Relaxed crystal structures

YPd2Be3 (P6/mmm), relaxed in r2SCAN:
{"group": "P6/mmm", "cell": {"a": 5.092, "c": 3.79}, "sites": [["Y", "1a", 0, 0, 0], ["Pd", "2c", "1/3", "2/3", 0], ["Be", "3g", 0.5, 0, 0.5]]}

YPd5Be2 (I4/mmm), relaxed in r2SCAN:
{"group": "I4/mmm", "cell": {"a": 3.999, "c": 14.199}, "sites": [["Y", "2a", 0, 0, 0], ["Pd", "2b", 0, 0, 0.5], ["Pd", "8g", 0, 0.5, 0.1522], ["Be", "4e", 0, 0, 0.2533]]}

YPd2Be3 (Cmmm), relaxed in r2SCAN:
{"group": "Cmmm", "cell": {"a": 5.407, "b": 8.308, "c": 3.645}, "sites": [["Y", "2a", 0, 0, 0], ["Be", "4i", 0, 0.356, 0], ["Be", "2c", 0.5, 0, 0.5], ["Pd", "4f", 0.25, 0.25, 0.5]]}

YPd2Be3 (Amm2), relaxed in r2SCAN:
{"group": "Amm2", "cell": {"a": 3.837, "b": 4.686, "c": 9.317}, "sites": [["Y", "2a", 0, 0, 0], ["Pd", "2a", 0, 0, 0.3039], ["Be", "2a", 0, 0, 0.6937], ["Pd", "2b", 0.5, 0, 0.5233], ["Be", "4e", 0.5, 0.2579, 0.2513]]}

YPd2Be3 (R-3m), relaxed in PBEsol:
{"group": "R-3m", "cell": {"a": 4.229, "c": 17.161}, "sites": [["Y", "3a", 0, 0, 0], ["Pd", "6c", 0, 0, 0.4241], ["Be", "9d", 0.5, 0, 0.5]]}

YPd2Be2 (P4/mmm), relaxed in r2SCAN:
{"group": "P4/mmm", "cell": {"a": 3.976, "c": 4.774}, "sites": [["Y", "1a", 0, 0, 0], ["Pd", "2e", 0, 0.5, 0.5], ["Be", "2h", 0.5, 0.5, 0.2415]]}

YPd2Be3 (Pmmm), relaxed in PBEsol:
{"group": "Pmmm", "cell": {"a": 5.352, "b": 4.309, "c": 3.509}, "sites": [["Y", "1a", 0, 0, 0], ["Be", "2o", 0.5, 0.261, 0], ["Be", "1d", 0.5, 0, 0.5], ["Pd", "2l", 0.2547, 0.5, 0.5]]}

YPd2Be3 (P6/mmm), relaxed in PBEsol:
{"group": "P6/mmm", "cell": {"a": 5.059, "c": 3.751}, "sites": [["Y", "1a", 0, 0, 0], ["Pd", "2c", "1/3", "2/3", 0], ["Be", "3g", 0.5, 0, 0.5]]}
